Relaxed structures: Fm-3m K2SiF6(111) on Fd-3m Si(111)

3 cells of K2SiF6(111) on 7 of Si(111), with [11-2] along [2-31]; the film is strained by +5.0% and +5.0% in the plane and −3.4% along its normal. The learned potential PET-MAD placed the film on the substrate, for up to three pairs of terminations. DFT then relaxed up to 6 Å on each side of the interface, with the rest of the substrate held and the rest of the film rigid, and the same atoms of each slab alone.

The interface (72 F, 7 H, 24 K and 124 Si atoms), relaxed in r2SCAN+rVV10:
227
Lattice="-1.9202 9.9774 0 -7.6806 -6.6516 0 0 0 56" pbc="T T F"
H -5.749 -3.32 6.756
H -7.669 0.006 6.756
H -3.829 0.006 6.756
H -9.589 3.332 6.756
H -5.749 3.332 6.756
H -1.909 3.332 6.756
H -3.829 6.657 6.756
Si -5.752 -3.322 8.25
Si -7.672 0.004 8.25
Si -3.832 0.004 8.25
Si -9.592 3.33 8.25
Si -5.752 3.33 8.25
Si -1.911 3.33 8.25
Si -3.832 6.655 8.25
Si -7.673 -2.215 9.006
Si -3.833 -2.215 9.006
Si -5.753 1.111 9.006
Si -1.913 1.111 9.006
Si -7.673 4.437 9.006
Si -3.833 4.437 9.006
Si -1.912 7.763 9.006
Si -7.671 -2.214 11.355
Si -3.831 -2.214 11.355
Si -5.751 1.112 11.355
Si -1.911 1.112 11.355
Si -7.671 4.438 11.355
Si -3.831 4.438 11.355
Si -1.911 7.764 11.355
Si -7.671 -4.431 12.134
Si -5.751 -1.106 12.134
Si -1.911 -1.106 12.134
Si -7.671 2.22 12.134
Si -3.831 2.22 12.134
Si -5.751 5.546 12.134
Si -1.91 5.546 12.134
Si -7.681 -4.434 14.481
Si -5.76 -1.109 14.481
Si -1.92 -1.109 14.481
Si -7.681 2.217 14.481
Si -3.84 2.217 14.481
Si -5.76 5.543 14.481
Si -1.92 5.543 14.481
Si -5.76 -3.326 15.265
Si -7.681 0 15.265
Si -3.84 0 15.265
Si 0 0 15.265
Si -5.76 3.326 15.265
Si -1.92 3.326 15.265
Si -3.84 6.652 15.265
Si -5.76 -3.326 17.617
Si -7.681 0 17.617
Si -3.84 0 17.617
Si 0 0 17.617
Si -5.76 3.326 17.617
Si -1.92 3.326 17.617
Si -3.84 6.652 17.617
Si -7.681 -2.217 18.401
Si -3.84 -2.217 18.401
Si -5.76 1.109 18.401
Si -1.92 1.109 18.401
Si -7.681 4.434 18.401
Si -3.84 4.434 18.401
Si -1.92 7.76 18.401
Si -7.681 -2.217 20.752
Si -3.84 -2.217 20.752
Si -5.76 1.109 20.752
Si -1.92 1.109 20.752
Si -7.681 4.434 20.752
Si -3.84 4.434 20.752
Si -1.92 7.76 20.752
Si -7.681 -4.434 21.536
Si -5.76 -1.109 21.536
Si -1.92 -1.109 21.536
Si -7.681 2.217 21.536
Si -3.84 2.217 21.536
Si -5.76 5.543 21.536
Si -1.92 5.543 21.536
Si -7.681 -4.434 23.888
Si -5.76 -1.109 23.888
Si -1.92 -1.109 23.888
Si -7.681 2.217 23.888
Si -3.84 2.217 23.888
Si -5.76 5.543 23.888
Si -1.92 5.543 23.888
Si -5.76 -3.326 24.672
Si -7.681 0 24.672
Si -3.84 0 24.672
Si 0 0 24.672
Si -5.76 3.326 24.672
Si -1.92 3.326 24.672
Si -3.84 6.652 24.672
Si -5.773 -3.335 27.035
Si -7.685 -0.003 27.032
Si -3.839 -0.007 27.034
Si -0.003 0.005 27.038
Si -5.764 3.323 27.03
Si -1.913 3.317 27.035
Si -3.842 6.647 27.033
Si -7.685 -2.21 27.822
Si -3.848 -2.231 27.803
Si -5.76 1.101 27.794
Si -1.929 1.097 27.828
Si -7.673 4.427 27.822
Si -3.837 4.424 27.796
Si -1.923 7.76 27.808
Si -7.652 -2.298 30.191
Si -3.868 -2.167 30.196
Si -5.766 1.129 30.162
Si -1.833 1.204 30.201
Si -3.842 4.42 30.187
Si -7.779 4.483 30.191
Si -1.872 7.8 30.202
Si -1.905 -1.052 30.637
Si -1.891 5.544 30.637
Si -5.79 5.556 30.626
Si -5.793 -1.082 30.834
Si -3.824 2.205 30.805
Si -7.653 2.273 30.86
Si -7.67 -4.411 31.175
F -3.673 -0.808 33.891
F -8.488 0.296 33.89
F -5.124 3.915 33.888
K -3.838 6.681 33.949
F -7.045 -1.653 34.006
F -1.263 -0.535 33.969
K -5.762 1.136 33.988
F -2.706 1.417 34.003
F -7.535 3.644 34.011
F -1.776 4.725 33.97
F -6.561 5.867 33.967
K -7.679 -4.407 34.349
Si -8.344 -1.053 34.897
Si -2.575 -0.007 34.896
Si -6.363 4.469 34.897
F -2.443 -1.411 35.855
F -7.245 -0.19 35.879
F -3.871 0.514 35.88
F -6.165 3.087 35.881
F -5.208 5.284 35.851
F -1.946 6.187 35.854
F -8.208 -2.388 35.962
K -5.109 -2.163 35.951
F -1.486 0.78 35.959
K -8.942 2.221 35.951
K -3.229 3.348 35.951
F -7.584 5.022 35.963
K -8.319 -1.081 38.329
K -2.559 0.028 38.329
K -6.399 4.462 38.329
F -6.276 -2.951 38.374
F -3.881 -2.812 38.376
F -5.199 -0.805 38.376
F -7.721 1.623 38.376
F -4.356 2.592 38.374
F -1.96 2.731 38.376
F -9.039 3.629 38.376
F -3.279 4.738 38.376
F -2.436 8.135 38.374
Si -5.119 -2.189 39.354
Si -8.959 2.245 39.354
Si -3.199 3.354 39.354
F -5.04 -3.574 40.334
F -6.359 -1.568 40.333
F -3.961 -1.429 40.334
F -0.598 -0.459 40.333
F -8.88 0.861 40.334
F -3.12 1.97 40.334
F -7.801 3.006 40.334
F -4.439 3.975 40.333
F -2.041 4.114 40.334
K -7.68 -4.406 40.379
K -5.759 1.137 40.379
K -3.839 6.68 40.379
K -5.119 -2.189 42.738
K -8.959 2.245 42.738
K -3.199 3.354 42.738
F -6.441 -5.029 42.785
F -7.759 -3.022 42.786
F -6.916 0.375 42.783
F -4.521 0.514 42.785
F -1.156 1.484 42.783
F -5.839 2.521 42.786
F -4.996 5.918 42.783
F -2.6 6.057 42.785
F -3.919 8.064 42.786
Si -7.679 -4.407 43.764
Si -5.759 1.136 43.764
Si -3.839 6.679 43.764
F -7.6 -5.791 44.743
F -6.521 -3.646 44.744
F -3.159 -2.676 44.743
F -5.68 -0.248 44.743
F -6.999 1.758 44.743
F -4.601 1.897 44.744
F -1.238 2.866 44.743
F -3.76 5.295 44.743
F -2.681 7.44 44.744
K -8.32 -1.081 44.789
K -2.559 0.028 44.789
K -6.399 4.462 44.789
K -7.674 -4.41 47.16
F -7.054 -1.655 47.247
F -3.682 -0.779 47.25
F -1.293 -0.546 47.247
F -8.448 0.298 47.25
K -5.754 1.133 47.16
F -2.688 1.406 47.25
F -7.522 3.655 47.25
F -5.134 3.888 47.247
F -1.761 4.764 47.25
F -6.528 5.841 47.25
K -3.834 6.676 47.16
Si -8.313 -1.082 48.246
Si -2.553 0.027 48.246
Si -6.393 4.461 48.246
K -5.114 -2.193 49.119
K -8.954 2.242 49.119
K -3.194 3.35 49.119
F -5.745 -4.935 49.193
F -8.177 -2.476 49.19
F -2.417 -1.367 49.19
F -7.17 -0.269 49.189
F -3.824 0.608 49.193
F -1.41 0.84 49.189
F -6.257 3.067 49.19
F -5.25 5.274 49.189
F -1.904 6.151 49.193

The strained slab of Fm-3m K2SiF6(111) alone (72 F, 24 K and 12 Si atoms), relaxed in r2SCAN+rVV10:
108
Lattice="-1.9202 9.9774 0 -7.6806 -6.6516 0 0 0 28.8" pbc="T T F"
F -7.035 -1.634 6.788
F -3.686 -0.798 6.785
F -1.275 -0.524 6.785
F -8.481 0.316 6.783
K -5.76 1.145 6.85
F -2.719 1.427 6.787
F -7.526 3.631 6.79
F -5.116 3.911 6.783
F -1.765 4.74 6.788
F -6.563 5.859 6.783
K -3.839 6.687 6.846
K -7.679 -4.399 6.853
Si -8.321 -1.074 7.729
Si -2.559 0.034 7.729
Si -6.399 4.469 7.728
F -5.749 -4.956 8.73
F -8.162 -2.449 8.732
F -2.402 -1.344 8.727
F -7.207 -0.245 8.726
F -3.831 0.587 8.728
F -1.444 0.859 8.728
F -6.237 3.094 8.73
F -5.284 5.299 8.724
F -1.912 6.132 8.726
K -5.117 -2.182 8.793
K -8.958 2.25 8.793
K -3.2 3.361 8.793
F -6.272 -2.945 11.217
F -3.876 -2.806 11.219
K -8.315 -1.075 11.172
F -5.195 -0.799 11.219
K -2.554 0.034 11.172
F -7.716 1.629 11.219
F -4.351 2.598 11.217
F -1.956 2.737 11.219
F -9.035 3.636 11.219
K -6.395 4.468 11.172
F -3.274 4.744 11.219
F -2.431 8.141 11.217
Si -5.114 -2.183 12.197
Si -8.954 2.251 12.197
Si -3.194 3.36 12.197
K -7.675 -4.4 13.222
F -5.035 -3.567 13.177
F -6.354 -1.562 13.176
F -3.956 -1.422 13.177
F -0.594 -0.453 13.176
F -8.876 0.867 13.177
K -5.755 1.143 13.222
F -3.115 1.976 13.177
F -7.797 3.012 13.177
F -4.434 3.981 13.176
F -2.036 4.121 13.177
K -3.835 6.686 13.222
F -6.436 -5.023 15.628
F -7.755 -3.016 15.629
K -5.115 -2.183 15.581
F -6.912 0.381 15.627
F -4.516 0.52 15.628
F -1.151 1.49 15.627
K -8.955 2.251 15.581
F -5.835 2.527 15.629
K -3.194 3.36 15.581
F -4.992 5.924 15.627
F -2.596 6.063 15.628
F -3.914 8.07 15.629
Si -7.674 -4.401 16.607
Si -5.754 1.142 16.607
Si -3.834 6.686 16.607
F -7.595 -5.785 17.586
F -6.517 -3.64 17.587
F -3.154 -2.67 17.586
K -8.315 -1.074 17.632
F -5.675 -0.242 17.586
K -2.555 0.034 17.632
F -6.994 1.764 17.586
F -4.596 1.903 17.587
F -1.234 2.873 17.586
K -6.395 4.469 17.632
F -3.755 5.301 17.586
F -2.676 7.446 17.587
K -7.67 -4.404 20.003
K -5.749 1.139 20.003
K -3.829 6.682 20.003
F -7.049 -1.649 20.09
F -3.677 -0.773 20.093
F -1.289 -0.54 20.09
F -8.444 0.304 20.093
F -2.683 1.412 20.093
F -7.517 3.661 20.093
F -5.129 3.894 20.09
F -1.757 4.77 20.093
F -6.524 5.847 20.093
Si -8.309 -1.076 21.089
Si -2.548 0.033 21.089
Si -6.388 4.467 21.089
F -5.74 -4.929 22.036
F -8.173 -2.47 22.033
K -5.109 -2.186 21.963
F -2.412 -1.361 22.033
F -7.166 -0.263 22.032
F -3.82 0.614 22.036
F -1.405 0.846 22.032
K -8.95 2.248 21.963
F -6.252 3.073 22.033
K -3.189 3.357 21.963
F -5.246 5.28 22.032
F -1.9 6.157 22.036
